Relaxed structures: Zn3Co on amorphous HfO2

The learned potential PET-MAD made the oxide and the electrode by melting and quenching. DFT then relaxed the atoms toward forces of 0.1 eV/Å.

A periodic stack of oxide and electrode (Co22Hf42O84Zn64), relaxed in r2SCAN:
212
Lattice="10.5 0 0 0 10.5 0 0 0 26.7349" pbc="T T T"
O 8.567 3.488 0.193
Hf 3.583 6.095 0.159
Hf 5.08 0.537 0.415
O 0.951 2.571 0.87
O 6.633 9.582 0.948
Hf 6.576 7.435 1.033
O 10.278 8.142 1.192
O 8.692 1.188 1.625
O 0.287 5.056 1.604
O 5.223 6.049 1.575
O 3.068 4.657 1.677
O 2.828 7.239 1.732
O 4.243 9.877 1.89
O 1.454 10.226 1.887
Hf 9.966 10.047 1.99
O 5.647 1.518 2.205
O 8.166 6.829 2.29
Hf 1.583 3.597 2.517
Hf 10.132 6.641 2.584
Hf 2.72 9.04 2.843
O 6.131 8.033 2.994
Hf 6.374 10.027 3.029
Hf 3.957 5.848 3.125
O 8.45 9.279 3.25
Hf 8.689 2.28 3.419
O 2.57 2.113 3.56
O 10.124 0.66 3.737
O 10.46 3.377 3.725
O 0.829 7.943 3.662
Hf 4.581 2.126 3.779
O 4.895 4.178 3.87
O 2.192 5.039 4.11
O 7.427 0.973 4.213
O 7.605 3.757 4.247
O 3.763 7.609 4.209
Hf 7.698 7.501 4.318
O 4.818 0.174 4.369
O 9.287 6.034 4.381
O 2.065 9.972 4.688
Hf 1.043 1.341 5.066
O 6.119 6.465 5.232
O 6.811 9.24 5.236
Hf 8.738 10.392 5.472
O 9.479 2.164 5.579
Hf 9.307 4.316 5.552
O 9.314 8.397 5.569
Hf 0.875 8.53 5.584
O 5.367 2.328 5.697
Hf 6.031 4.343 5.657
Hf 2.172 4.869 6.074
Hf 4.33 7.36 6.084
Hf 5.667 0.196 6.225
O 2.041 2.775 6.204
O 2.246 7.132 6.332
O 0.213 10.417 6.287
O 4.188 5.276 6.404
O 0.316 4.993 6.623
O 7.733 4.693 6.673
O 4.512 9.177 6.949
O 7.542 0.463 6.991
Zn 2.423 2.049 8.008
Zn 7.344 1.864 8.297
Zn 7.586 5.394 8.736
Zn 3.441 9.986 8.738
Zn 8.887 7.603 8.996
Zn 5.106 1.347 9.314
Zn 5.156 5.644 9.378
Zn 10.124 5.5 9.522
Co 6.35 3.439 9.638
Zn 8.845 3.386 9.733
Zn 3.906 3.466 9.702
Zn 6.514 7.772 9.795
Zn 10.38 9.37 9.821
Zn 1.313 7.411 9.943
Zn 1.072 3.39 9.953
Co 2.741 1.384 10.171
Zn 3.986 7.883 10.29
Zn 2.864 5.582 10.443
Co 2.122 9.53 10.806
Zn 0.52 1.092 10.945
Co 4.355 10.245 11.023
Zn 8.232 9.128 11.203
Zn 6.576 0.609 11.395
Zn 9.769 7.144 11.57
Co 4.609 2.043 11.694
Zn 7.406 2.932 11.666
Zn 5.368 4.435 11.661
Co 0.849 5.237 11.652
Co 5.871 8.771 11.908
Zn 2.388 3.083 12.126
Zn 9.868 3.367 12.111
Co 0.037 9.638 12.249
Zn 7.392 6.738 12.321
Co 2.648 0.618 12.443
Zn 8.877 0.938 12.499
Zn 1.52 7.505 12.523
Zn 4.9 6.641 12.76
Zn 3.547 8.829 12.842
Zn 2.814 5.401 13.139
Co 9.463 5.584 13.344
Zn 4.988 0.393 13.424
Zn 0.563 1.32 13.64
Co 6.803 1.917 13.703
Zn 7.318 4.438 13.682
Zn 7.42 9.787 13.665
Zn 4.842 3.38 13.866
Co 0.862 4.036 13.873
Zn 9.487 8.035 14.009
Co 8.917 2.656 14.327
Zn 1.371 9.264 14.268
Zn 5.498 8.329 14.501
Zn 2.77 2.078 14.558
Zn 0.863 6.376 14.778
Co 3.233 7.265 14.757
Co 9.522 10.336 14.811
Zn 7.492 6.637 14.919
Zn 3.55 10.09 15.208
Zn 2.691 4.559 15.449
Zn 5.225 5.546 15.387
Zn 9.586 4.641 15.522
Co 4.998 1.645 15.637
Co 6.552 3.399 15.748
Zn 7.488 1.002 15.816
Zn 0.505 2.605 15.803
Co 1.435 0.376 16.055
Zn 7.93 8.904 16.199
Co 9.246 6.806 16.541
Zn 0.004 8.855 16.56
Zn 5.589 9.93 16.662
Co 5.87 7.526 16.758
Co 7.614 5.19 16.902
Zn 2.537 8.658 16.919
Zn 9.639 0.734 17.04
Zn 3.008 1.886 17.138
Zn 8.568 2.962 17.147
Co 4.431 3.819 17.137
Zn 3.53 6.392 17.125
Zn 1.028 6.673 17.334
Zn 6.022 2.125 17.746
Zn 2.063 4.331 17.863
Zn 9.857 4.995 18.15
Zn 5.647 5.539 18.155
Zn 0.537 2.344 18.328
Zn 7.692 7.169 18.384
Zn 1.305 10.48 18.353
Zn 5.065 8.207 18.854
O 5.596 2.008 19.713
Hf 4.163 3.417 19.823
O 8.246 0.325 20.081
O 10.395 5.482 20.348
O 5.608 9.445 20.378
O 2.815 4.925 20.524
O 7.608 7.212 20.48
O 4.833 7.056 20.647
Hf 1.058 3.891 20.745
Hf 10.012 0.495 20.857
Hf 6.485 0.656 20.857
O 2.781 2.387 20.983
O 10.127 2.483 21.22
O 5.246 4.398 21.391
O 1.486 10.374 21.36
Hf 9.137 6.47 21.504
O 9.822 8.836 21.627
Hf 6.214 8.08 21.753
Hf 3.85 5.965 21.943
O 7.219 2.044 22.246
O 8.479 4.631 22.191
Hf 2.937 0.921 22.427
O 4.885 0.902 22.42
Hf 1.218 8.646 22.446
O 2.11 6.842 22.452
Hf 6.665 3.892 22.671
O 6.973 9.893 22.652
O 0.885 3.986 22.794
O 9.604 0.733 22.895
O 7.842 7.461 23.093
O 10.265 6.724 23.226
O 4.856 7.491 23.248
O 2.958 9.475 23.185
Hf 9.646 2.828 23.26
O 3.32 4.81 23.629
Hf 8.824 9.366 23.601
Hf 6.351 1.036 24.038
O 5.39 2.933 24.145
Hf 1.314 5.593 24.058
O 0.397 9.213 24.12
O 2.419 1.724 24.217
O 6.894 5.144 24.242
O 7.901 2.71 24.483
O 9.769 4.55 24.593
Hf 8.617 6.348 24.73
Hf 3.917 8.591 24.776
O 7.953 0.122 24.942
Hf 3.582 3.332 25.002
O 5.056 10.277 25.154
O 10.416 2.183 25.282
O 2.444 7.126 25.32
O 8.975 8.237 25.349
O 1.964 4.424 25.759
Hf 6.771 4.026 25.901
O 0.089 6.313 25.867
Hf 0.505 8.354 26.025
O 2.273 9.641 25.952
Hf 1.571 1.034 26.174
O 4.776 4.476 26.215
Hf 8.664 1.453 26.298
O 6.492 1.825 26.312
O 4.909 7.573 26.297
Hf 10.478 4.146 26.506
O 7.5 5.996 26.471
O 3.477 1.757 26.592
O 10.234 10.46 26.634

A periodic stack of oxide and electrode (Co22Hf42O84Zn64), relaxed in r2SCAN:
212
Lattice="10.5 0 0 0 10.5 0 0 0 26.3274" pbc="T T T"
O 6.876 8.985 0.138
O 9.487 1.797 0.188
O 9.379 7.945 0.322
Hf 7.715 0.446 0.355
Hf 5.242 3.342 0.369
O 4.184 1.543 0.656
O 3.895 9.226 0.93
O 6.924 2.224 0.96
O 0.981 5.995 1.039
Hf 2.501 7.639 0.952
O 1.572 1.112 1.104
O 3.575 3.915 1.469
O 9.236 10.277 1.623
Hf 5.602 8.565 1.741
O 6.899 6.958 1.853
Hf 10.24 1.649 2.008
O 4.117 6.902 1.985
O 9.326 3.61 2.141
O 5.92 4.304 2.13
Hf 2.926 2.12 2.21
O 6.551 10.316 2.169
Hf 9.903 8.464 2.294
O 1.427 8.697 2.275
Hf 0.168 5.026 2.661
O 9.295 6.484 2.754
Hf 7.415 3.181 2.922
O 1.165 3.055 2.972
Hf 4.206 5.172 2.991
O 3.329 0.629 3.543
O 2.177 5.498 3.481
O 0.471 0.48 3.605
O 8.674 1.545 3.586
Hf 7.439 6.7 3.846
O 8.422 8.693 3.77
O 5.866 8.314 3.921
O 6.175 1.913 3.987
O 3.635 3.179 3.989
Hf 7.267 10.494 4.054
O 7.856 4.684 4.203
O 0.367 8.042 4.322
Hf 1.896 9.76 4.36
O 5.375 5.576 4.59
O 0.205 5.01 4.845
O 3.014 8.007 4.775
Hf 1.917 3.719 4.963
Hf 4.533 1.499 5.134
Hf 10.042 1.186 5.34
Hf 1.591 6.646 5.291
O 5.872 10.415 5.528
Hf 4.747 8.641 5.617
O 8.385 6.84 5.652
O 8.566 10.35 5.694
O 1.304 2.147 5.855
Hf 9.564 8.531 5.894
O 0.631 9.993 5.937
O 3.375 10.284 5.899
O 9.181 2.866 6.067
O 2.808 5.164 6.081
Hf 8.709 4.778 6.193
O 4.582 2.944 6.458
Hf 4.957 4.989 6.566
O 4.937 7.067 6.754
O 0.474 7.267 6.764
O 6.889 4.696 6.971
Zn 0.098 2.935 7.779
Zn 3.123 9.958 7.902
Zn 6.369 10.048 7.95
Zn 8.859 1.201 8.508
Zn 4.688 7.879 8.631
Zn 0.597 7.817 8.66
Zn 8.684 9.246 8.724
Zn 5.191 1.86 8.772
Zn 10.048 5.122 8.767
Zn 0.651 10.369 8.85
Zn 7.497 4.837 9.05
Zn 1.742 4.094 9.391
Zn 2.712 6.529 9.399
Zn 8.805 7.028 9.73
Zn 2.78 1.144 9.777
Zn 4.926 5.502 9.826
Co 4.739 10.019 9.75
Co 0.36 2.015 9.94
Co 6.704 8.542 9.925
Co 2.428 8.955 9.938
Co 6.949 0.587 9.957
Co 3.88 3.389 10.185
Zn 8.527 2.813 10.324
Co 0.704 6.335 10.626
Zn 9.239 0.293 10.796
Zn 6.219 3.633 10.966
Zn 0.044 8.597 11.004
Co 4.906 1.455 11.135
Zn 6.866 6.336 11.199
Zn 4.617 7.858 11.228
Zn 0.005 4.187 11.305
Zn 2.871 5.21 11.583
Zn 1.258 0.207 11.717
Zn 1.978 2.682 11.672
Zn 8.093 8.709 11.91
Co 5.958 9.951 11.858
Co 3.608 10.069 11.867
Zn 2.227 7.752 12.084
Zn 9.247 6.28 12.194
Zn 7.419 1.441 12.253
Co 10.106 1.986 12.319
Co 4.205 3.223 12.52
Co 5.131 5.43 12.654
Zn 8.514 3.761 12.767
Co 1.03 5.778 13.058
Zn 9.557 10.21 13.231
Co 5.274 1.22 13.345
Zn 6.26 7.764 13.26
Co 6.242 3.391 13.491
Zn 2.881 1.365 13.623
Co 7.32 5.648 13.587
Zn 0.013 7.998 13.587
Zn 0.505 3.59 13.906
Zn 2.148 9.484 14.012
Zn 4.634 9.549 14.049
Co 7.124 10.134 14.049
Zn 2.935 4.654 14.147
Zn 4.122 7.013 14.208
Zn 8.654 1.651 14.523
Co 8.298 8.129 14.502
Zn 9.611 5.782 14.655
Zn 0.613 1.008 14.782
Co 4.404 2.801 14.935
Zn 1.807 7.016 14.944
Zn 5.464 4.974 15.158
Zn 7.901 3.9 15.264
Zn 6.395 1.569 15.484
Zn 2.156 2.68 15.834
Zn 9.246 9.946 15.761
Zn 6.151 8.755 15.857
Zn 3.905 0.529 16.022
Zn 7.375 6.504 15.997
Co 1 4.939 16.088
Co 3.493 8.606 16.051
Zn 10.085 2.901 16.229
Zn 9.95 7.556 16.377
Zn 1.225 9.438 16.39
Zn 3.371 4.73 16.724
Zn 4.863 6.847 16.966
Zn 9.37 5.16 17.214
Zn 4.627 2.624 17.322
Zn 2.148 6.889 17.321
Zn 6.92 4.353 17.441
Zn 1.341 4.051 18.238
Zn 3.53 9.387 18.181
Zn 4.906 4.763 18.656
O 8.905 2.378 19.395
O 1.525 2.633 19.601
O 6.788 10.159 19.63
Hf 3.332 1.81 19.942
Hf 8.27 4.657 19.892
O 3.724 10.386 19.948
O 5.285 2.31 20.042
Hf 7.278 1.525 20.185
O 4.596 7.862 20.383
O 7.561 6.348 20.503
O 0.59 0.227 20.608
O 4.888 5.015 20.55
O 2.082 5.633 20.581
O 10.087 4.331 20.704
Hf 10.415 2.107 20.814
Hf 5.431 9.582 20.86
O 7.249 3.5 21.143
O 9.964 7.357 21.055
Hf 3.704 6.435 21.38
O 8.67 1.195 21.701
Hf 0.497 5.793 21.742
Hf 0.336 9.118 21.679
Hf 5.298 3.494 21.79
O 3.443 2.44 21.908
O 6.084 0.857 21.954
O 1.938 7.826 22.03
Hf 7.964 7.205 22.224
O 6.347 8.676 22.515
O 0.697 2.429 22.742
O 9.073 8.942 22.684
O 3.926 4.739 22.833
O 9.046 5.589 22.883
O 6.435 5.747 23.204
O 4.128 7.287 23.319
Hf 7.457 1.298 23.368
O 1.424 5.043 23.421
O 6.35 3.015 23.598
Hf 2.479 3.28 23.583
O 0.852 9.693 23.564
O 8.838 2.749 24.002
Hf 2.363 8.166 24.026
Hf 7.838 4.494 24.08
O 0.412 7.22 24.226
Hf 4.763 5.671 24.493
O 7.866 7.76 24.463
Hf 5.821 8.881 24.476
O 3.883 9.605 24.497
O 2.169 1.479 24.684
Hf 0.015 1.825 24.698
Hf 9.706 8.795 24.655
O 9.004 0.207 24.773
O 6.464 0.327 24.873
O 3.979 3.839 25.139
O 0.853 3.552 25.33
Hf 0.602 5.522 25.356
O 2.705 6.591 25.444
O 9.024 5.398 25.599
O 6.441 4.861 25.716
O 5.512 7.226 25.66
O 1.669 9.033 25.905
Hf 2.931 0.197 26.001
Hf 7.611 6.82 26.269

A periodic stack of oxide and electrode (Co22Hf42O84Zn64), relaxed in r2SCAN:
212
Lattice="10.5 0 0 0 10.5 0 0 0 26.311" pbc="T T T"
O 0.507 0.825 0.163
Hf 0.425 4.678 0.249
Hf 2.22 10.219 0.231
O 5.454 1.092 0.333
Hf 5.842 9.64 0.724
O 9.174 6.349 0.98
O 6.566 5.416 1.061
O 7.463 2.514 1.209
O 9.671 3.619 1.338
O 1.274 6.306 1.26
Hf 9.415 1.337 1.402
O 2.044 3.893 1.396
O 6.873 7.957 1.358
O 3.845 6.369 1.504
O 4.415 3.069 1.719
O 2.938 0.737 1.835
O 1.935 8.898 1.797
Hf 10.389 7.875 1.97
O 9.505 9.786 2.01
Hf 7.96 4.474 2.148
O 4.641 8.95 2.263
O 6.708 0.034 2.371
Hf 5.83 1.827 2.403
O 0.591 1.698 2.594
Hf 5.484 7.073 2.551
Hf 2.586 2.509 2.838
Hf 2.423 5.819 3.092
Hf 3.191 9.799 3.364
O 8.754 1.327 3.491
O 6.826 3.188 3.524
O 6.421 5.617 3.595
O 1.065 7.279 3.588
O 9.001 5.227 3.681
O 9.17 7.926 3.652
Hf 8.045 9.734 3.717
O 4.272 1.206 3.8
O 3.607 4.145 3.995
O 3.869 6.958 4.044
O 6.707 8.206 4.051
O 1.19 4.788 4.436
O 1.415 9.916 4.373
Hf 0.143 1.093 4.464
O 1.811 2.228 4.69
Hf 7.78 6.647 4.843
O 6.776 0.56 5.109
Hf 7.674 2.382 5.214
Hf 5.46 4.708 5.224
O 9.513 9.942 5.215
Hf 0.356 8.266 5.252
O 4.108 9.484 5.256
O 9.676 2.634 5.513
Hf 9.953 4.695 5.517
O 7.73 4.526 5.733
Hf 4.825 0.907 5.872
O 5.726 2.815 5.856
Hf 2.452 3.797 5.946
O 9.579 6.703 5.925
O 6.004 6.554 5.977
Hf 3.983 7.54 6.081
O 2.039 7.709 6.166
O 3.799 5.293 6.304
O 3.362 2.127 6.632
O 0.822 4.351 6.999
Zn 9.668 9.779 8.318
Zn 1.503 0.152 8.536
Zn 6.324 1.711 8.471
Zn 5.81 8.184 8.524
Zn 4.732 10.349 8.513
Zn 3.611 2.06 8.71
Zn 8.829 1.473 8.791
Zn 7.847 3.759 8.807
Zn 0.115 4.682 8.86
Zn 6.893 5.969 9.133
Zn 3.241 8.595 9.345
Zn 5.25 3.91 9.431
Zn 8.771 7.631 9.449
Zn 2.762 4.373 9.545
Zn 4.468 6.344 9.507
Zn 7.462 9.93 9.541
Zn 0.695 8.539 9.764
Zn 1.599 2.399 10.339
Co 2.955 0.237 10.413
Co 8.868 5.41 10.395
Zn 2.216 6.707 10.479
Zn 0.203 0.433 10.749
Zn 9.268 3.053 10.689
Zn 6.606 2.293 10.94
Zn 5.375 10.131 10.91
Zn 6.443 7.784 10.973
Zn 0.763 4.634 11.273
Zn 4.117 2.087 11.471
Zn 6.698 4.926 11.604
Zn 10.333 6.921 11.614
Zn 3.938 5.08 11.709
Co 4.109 7.983 11.731
Zn 9.091 9.075 11.652
Zn 8.481 0.915 11.924
Co 1.867 8.953 11.962
Co 1.981 1.038 12.379
Co 10.48 2.481 12.601
Co 2.358 3.336 12.637
Co 9.035 4.804 12.615
Co 3.882 10.116 12.731
Co 1.876 6.399 12.833
Co 7.789 2.97 12.936
Zn 7.84 7.05 12.855
Co 5.371 6.575 13.007
Co 5.301 3.516 13.131
Co 0.046 0.07 13.172
Zn 6.036 1.008 13.176
Zn 5.963 8.867 13.695
Zn 0.689 4.507 13.922
Zn 0.517 8.298 13.854
Zn 3.323 7.935 14.041
Zn 3.7 1.873 14.147
Zn 3.354 5.038 14.147
Co 2.122 10.186 14.215
Zn 6.958 5.044 14.264
Zn 8.53 9.168 14.28
Zn 8.86 1.234 14.516
Zn 1.11 2.014 14.617
Zn 9.466 6.327 14.623
Co 6.767 2.598 14.96
Zn 9.06 3.692 14.998
Co 1.368 6.488 15.184
Zn 4.321 9.996 15.412
Co 6.686 0.228 15.453
Co 4.973 3.996 15.524
Zn 5.117 6.499 15.452
Co 0.163 10.304 15.527
Co 10.202 8.129 16.174
Zn 2.135 8.679 16.21
Zn 2.766 3.319 16.313
Zn 2.399 0.805 16.471
Zn 4.98 1.746 16.465
Co 2.954 5.808 16.453
Zn 0.637 4.577 16.635
Zn 6.228 8.672 16.567
Zn 8.496 9.781 16.726
Zn 0.044 1.96 16.901
Zn 6.927 4.216 16.898
Zn 7.886 1.798 16.976
Zn 8.89 6.317 17.096
Zn 1.07 6.841 17.687
Zn 3.954 7.568 17.688
Zn 4.5 4.619 17.799
Zn 0.368 9.925 17.83
Zn 9.15 3.815 17.934
Zn 6.434 6.53 17.86
O 3.882 4.466 19.687
O 0.686 6.807 19.702
O 3.669 8.14 19.714
O 0.499 10.24 19.802
O 6.201 6.452 20.056
O 1.067 3.111 20.202
O 9.04 4.666 20.156
O 6.091 2.825 20.375
Hf 0.489 4.941 20.541
Hf 4.035 6.304 20.602
O 8.691 8.513 20.594
Hf 7.153 4.652 20.723
Hf 0.172 8.431 20.68
Hf 0.291 1.436 20.878
O 5.925 10.054 20.867
O 3.248 1.119 21.072
Hf 4.149 3.066 21.116
Hf 6.854 8.197 21.112
Hf 3.852 9.626 21.125
O 8.873 1.391 21.246
O 2.339 5.741 21.643
Hf 6.914 1.502 21.795
O 1.851 9.12 21.87
O 5.131 4.874 21.953
O 4.732 7.734 21.972
O 7.62 6.055 22.278
O 7.408 3.458 22.462
O 0.067 4.806 22.519
O 10.352 7.63 22.566
O 1.049 1.555 22.709
O 5.062 2.007 22.677
O 2.941 3.393 22.859
O 6.89 8.695 23.002
O 4.158 9.991 23.158
Hf 3.167 1.327 23.36
Hf 1.901 4.997 23.548
Hf 9.3 6.123 23.544
O 7.211 0.865 23.745
Hf 6.312 4.753 23.66
Hf 1.119 8.713 23.785
O 9.955 10.097 23.938
Hf 4.874 8.235 23.971
O 2.824 7.397 24.106
Hf 8.071 9.581 24.405
O 1.936 10.487 24.454
Hf 0.202 1.528 24.604
O 5.645 6.396 24.641
O 8.028 5.126 24.812
O 0.475 5.968 24.831
O 8.767 7.675 24.809
O 0.909 3.451 24.956
O 5.656 3.476 25.138
O 3.2 1.896 25.343
O 6.376 8.664 25.345
O 9.018 2.146 25.421
O 2.971 5.161 25.42
Hf 7.027 1.892 25.541
O 1.135 8.475 25.865
O 3.915 8.899 25.985
Hf 7.381 6.757 26.072
O 7.809 0.032 26.224
Hf 3.861 3.507 26.192
Hf 2.689 7.126 26.242

A periodic stack of oxide and electrode (Co22Hf42O84Zn64), relaxed in r2SCAN:
212
Lattice="10.5 0 0 0 10.5 0 0 0 26.6401" pbc="T T T"
O 9.441 0.535 0.098
Hf 5.72 4.425 0.114
O 4.796 0.295 0.162
Hf 3.19 1.651 0.202
O 9.176 8.536 0.227
Hf 3.39 7.265 0.627
O 1.264 1.248 0.729
Hf 7.477 7.265 0.76
O 9.111 3.011 1.234
O 9.306 6.149 1.224
O 7.222 10.309 1.168
O 4.421 5.629 1.272
O 1.659 6.372 1.531
O 5.553 7.877 1.599
O 3.141 9.04 1.55
Hf 7.381 1.892 1.75
O 5.599 2.956 1.655
O 6.917 5.399 1.726
Hf 5.114 9.885 1.925
O 0.626 9.574 1.994
O 3.437 1.079 2.241
Hf 9.127 9.58 2.205
Hf 8.826 4.66 2.503
O 2.866 3.78 2.657
O 7.914 8.013 2.653
O 8.7 0.764 3.143
O 5.93 0.926 3.146
Hf 5.503 5.95 3.154
Hf 2.14 10.278 3.247
Hf 4.361 2.693 3.312
O 7.697 3.166 3.29
Hf 1.981 5.436 3.334
O 0.125 4.326 3.455
O 3.609 6.612 3.667
O 4.282 9.59 3.845
O 7.891 5.63 4.134
O 1.131 1.267 4.158
O 9.584 8.992 4.232
O 5.471 4.24 4.258
O 5.799 7.33 4.67
Hf 7.795 7.716 4.659
Hf 0.624 3.046 4.94
O 1.195 6.591 4.922
O 2.036 9.064 4.922
O 4.085 1.74 5.018
Hf 5.435 0.337 5.173
Hf 8.745 0.505 5.174
Hf 7.303 3.599 5.233
O 2.28 4.238 5.182
O 7.217 9.634 5.187
Hf 3.883 8.025 5.276
O 9.236 2.512 5.37
O 6.927 1.654 5.718
Hf 0.309 8.292 5.8
O 8.954 7.284 6.213
O 4.581 9.532 6.512
O 10.051 10.118 6.502
O 0.117 4.446 6.578
Hf 1.91 5.549 6.698
O 7.712 4.685 6.817
O 3.541 6.761 6.792
Hf 9.288 5.661 7.416
O 0.664 7.039 7.403
Zn 4.19 10.171 8.334
Zn 10.241 0.038 8.38
Zn 3.736 2.538 8.888
Zn 3.956 6.411 8.936
Zn 9.5 2.368 9.124
Zn 1.488 1.652 9.357
Zn 2.281 4.5 9.533
Zn 7.949 0.194 9.681
Zn 1.136 6.811 9.746
Zn 7.642 4.241 9.754
Zn 1.861 9.652 9.761
Zn 6.032 2.095 9.91
Zn 10.32 4.563 9.861
Zn 8.736 6.462 10.095
Zn 10.016 8.698 10.274
Co 3.707 0.662 10.373
Zn 4.695 4.262 10.527
Zn 6.076 6.394 10.479
Zn 4.16 8.489 10.496
Co 10.073 0.542 10.751
Zn 7.617 8.411 10.995
Co 8.173 2.169 11.121
Zn 5.884 10.29 11.051
Co 2.648 2.749 11.229
Co 0.365 2.677 11.264
Zn 3.133 6.264 11.386
Co 6.639 3.902 11.915
Zn 1.792 8.298 11.883
Co 1.052 4.881 11.955
Zn 1.701 0.646 12.137
Co 8.102 0.078 12.153
Zn 9.131 4.125 12.161
Zn 10.109 7.016 12.231
Zn 4.876 1.942 12.275
Co 7.734 6.223 12.446
Zn 3.892 10.018 12.643
Co 10.359 9.636 12.714
Co 9.711 1.477 12.888
Zn 3.219 4.283 12.941
Zn 6.005 8.108 12.881
Zn 5.309 5.739 12.972
Co 7.308 2.075 13.294
Co 3.682 7.628 13.421
Zn 1.29 2.796 13.561
Co 1.756 6.383 13.599
Zn 8.37 8.691 13.594
Co 6.288 10.383 13.64
Co 5.296 3.592 14.028
Zn 7.516 4.462 14.148
Co 1.971 9.249 14.079
Zn 9.942 5.39 14.172
Co 2.651 0.861 14.708
Co 8.208 0.483 14.835
Zn 0.11 7.864 14.753
Zn 0.13 0.21 14.903
Zn 5.046 1.41 14.887
Zn 9.443 2.824 14.966
Co 3.663 5.442 14.987
Zn 7.974 6.771 14.991
Co 3.339 3.088 15.108
Zn 4.332 9.509 15.093
Zn 5.273 7.086 15.251
Zn 1.418 4.767 15.413
Co 6.74 8.872 15.405
Zn 2.573 7.512 15.706
Zn 7.083 2.522 15.86
Zn 1.178 2.188 16.134
Zn 5.594 4.529 16.26
Zn 8.92 9.058 16.415
Zn 1.941 9.981 16.588
Zn 6.702 0.253 16.781
Zn 8.096 4.534 16.859
Zn 9.682 6.412 16.927
Zn 9.259 1.266 17.026
Zn 3.571 1.614 16.992
Zn 6.927 6.783 17.204
Zn 3.048 4.085 17.317
Zn 10.482 4.007 17.438
Zn 5.371 8.739 17.489
Zn 4.295 6.267 17.567
Zn 0.468 8.338 17.744
Zn 1.667 6.063 17.811
Zn 3.033 8.291 18.281
Zn 5.327 1.082 18.606
Zn 1.442 2.327 18.677
Zn 2.804 0.267 18.972
O 9.031 1.129 19.037
O 0.105 8.649 19.78
Hf 10.424 0.073 20.12
O 5.801 1.76 20.41
O 7.757 3.863 20.378
Hf 7.852 1.96 20.539
O 1.462 5.439 20.576
O 3.437 7.693 20.724
Hf 0.002 6.852 20.802
O 3.42 0.256 20.912
O 8.427 7.189 20.911
O 6.112 9.169 20.894
O 3.235 3.68 20.969
Hf 3.628 5.733 21.054
O 5.572 5.632 21.322
O 8.715 10.305 21.271
O 9.984 2.224 21.441
Hf 1.082 3.589 21.48
Hf 7.537 5.396 21.621
Hf 4.207 2.063 21.693
Hf 4.318 9.146 21.699
O 9.737 5.109 21.908
O 0.657 -0.001 22.051
Hf 7.57 8.693 22.081
O 0.711 7.567 22.389
O 7.614 1.677 22.591
O 2.255 2.161 22.643
Hf 9.511 0.84 23.034
O 3.173 5.905 23.029
O 4.247 0.47 23.249
O 7.375 6.907 23.169
O 4.957 3.029 23.317
Hf 2.098 0.312 23.42
O 1.136 4.286 23.402
O 7.695 4.331 23.438
O 5.6 8.683 23.367
O 2.839 8.881 23.368
O 8.514 9.675 23.789
Hf 1.85 7.187 23.947
Hf 9.717 4.685 23.958
Hf 6.742 2.634 24.138
O 9.422 2.476 24.437
Hf 5.914 6.891 24.539
O 0.393 0.274 24.624
Hf 3.069 4.168 24.556
O 10.337 6.534 24.587
O 6.493 0.618 24.884
O 4.915 5.195 24.939
Hf 4.764 9.877 24.913
O 2.756 0.094 25.482
O 1.843 2.787 25.55
O 4.223 7.886 25.518
O 2.29 5.739 25.592
Hf 7.954 9.999 25.711
O 6.687 8.47 25.796
O 7.046 5.951 25.94
O 10.277 4.454 25.989
O 1.477 8.077 25.996
O 7.025 2.982 26.127
O 4.182 3.186 26.057
Hf 10.384 2.451 26.279
Hf 0.834 9.95 26.513
Hf 0.332 6.312 26.56
